Relaxed structures: La2Ni4AgP3

One point defect at a time was put into La2Ni4AgP3: Ni vacancy (site 1 of 3); Ag-on-Ni antisite (site 3 of 3); La vacancy. The perfect cell has 30 atoms. Its lattice was held, and the atoms relaxed.

La2Ni4AgP3 (P-4m2), relaxed in PBEsol:
{"group": "P-4m2", "cell": {"a": 4.056, "c": 9.463}, "sites": [["Ag", "1c", 0.5, 0.5, 0.5], ["La", "2g", 0, 0.5, 0.759], ["Ni", "1a", 0, 0, 0], ["Ni", "1b", 0.5, 0.5, 0], ["Ni", "2g", 0, 0.5, 0.3598], ["P", "1d", 0, 0, 0.5], ["P", "2g", 0, 0.5, 0.123]]}

A neutral Ni vacancy (site 1 of 3) in La2Ni4AgP3 (P-4m2), 30-atom cell, relaxed in PBEsol:
{"group": "C222", "cell": {"a": 5.737, "b": 17.21, "c": 9.463}, "sites": [["Ag", "2c", 0, 0.5, 0.5], ["Ag", "4h", 0, 0.1583, 0.5], ["La", "4k", 0.25, 0.25, 0.7494], ["La", "8l", 0.2401, 0.0803, 0.2279], ["Ni", "2b", 0, 0.5, 0], ["Ni", "4g", 0, 0.1694, 0], ["Ni", "4g", 0, 0.3228, 0], ["Ni", "4k", 0.25, 0.25, 0.3722], ["Ni", "8l", 0.2407, 0.4176, 0.6496], ["P", "2d", 0, 0, 0.5], ["P", "4h", 0, 0.3363, 0.5], ["P", "4k", 0.25, 0.25, 0.1327], ["P", "8l", 0.2339, 0.4096, 0.8829]]}

A neutral Ag-on-Ni antisite (site 3 of 3) in La2Ni4AgP3 (P-4m2), 30-atom cell, relaxed in PBEsol:
30
Lattice="-4.0565 -4.0565 0 -4.0565 8.113 0 0 0 -9.4633" pbc="T T T"
Ni -6.065 2.071 -9.438
Ni -4.118 4.042 -9.437
Ni -8.051 4.071 -9.437
Ni -6.104 6.042 -9.438
P -2.003 -0.009 -8.327
P -2.054 4.066 -8.327
P -6.085 4.056 -8.235
La -4.074 -1.991 -7.248
La -4.039 1.991 -7.248
La -4.056 6.085 -7.145
Ni -1.996 0.056 -6.116
Ni -2.061 4 -6.116
Ni -6.085 4.056 -6.001
P -4.07 -3.893 -4.829
Ag -2.195 -1.956 -4.806
Ag -5.918 1.956 -4.806
P -4.043 3.893 -4.829
P -4.056 0 -4.727
Ag -2.028 2.028 -4.713
Ag -4.056 6.085 -3.505
Ni -4.096 -2.039 -3.322
Ni -4.017 2.039 -3.322
La -6.085 4.056 -2.273
La -6.058 -0.011 -2.23
La -2.055 0.011 -2.23
P -4.053 -2.037 -1.129
P -4.06 2.037 -1.129
P -4.056 6.085 -1.028
Ni -4.056 0 -0.01
Ni -2.028 2.028 -0.012

A neutral La vacancy in La2Ni4AgP3 (P-4m2), 30-atom cell, relaxed in PBEsol:
29
Lattice="-4.0565 -4.0565 0 -4.0565 8.113 0 0 0 -9.4633" pbc="T T T"
Ni -4.024 -3.96 -9.414
Ni -2.084 -2.061 -9.383
Ni -6.068 2.003 -9.392
Ni -4.089 4.065 -9.392
P -2.032 -0.002 -8.285
P -6.092 4.033 -8.269
P -2.028 3.976 -8.326
La -4.013 -2.06 -7.07
La -4.092 1.965 -7.135
Ni -6.035 -0.097 -6.131
Ni -6.136 3.949 -6.068
Ni -2.074 -0.013 -6.04
P -4.092 3.86 -4.896
Ag -5.549 6.002 -4.874
P -4.036 -3.996 -4.764
P -4.08 -0.007 -4.759
Ag -6.604 1.874 -4.836
Ag -2.039 2.011 -4.62
Ni -3.837 -1.974 -3.602
Ni -4.298 1.984 -3.579
Ni -4.029 6.596 -2.984
La -2.081 0.044 -2.312
La -2.098 4.085 -2.311
La -5.976 4.158 -2.342
P -4.038 -1.989 -1.233
P -4.103 2.029 -1.193
P -4.065 6.124 -0.899
Ni -2.007 1.977 -0.051
Ni -4.07 -0.012 -0.029
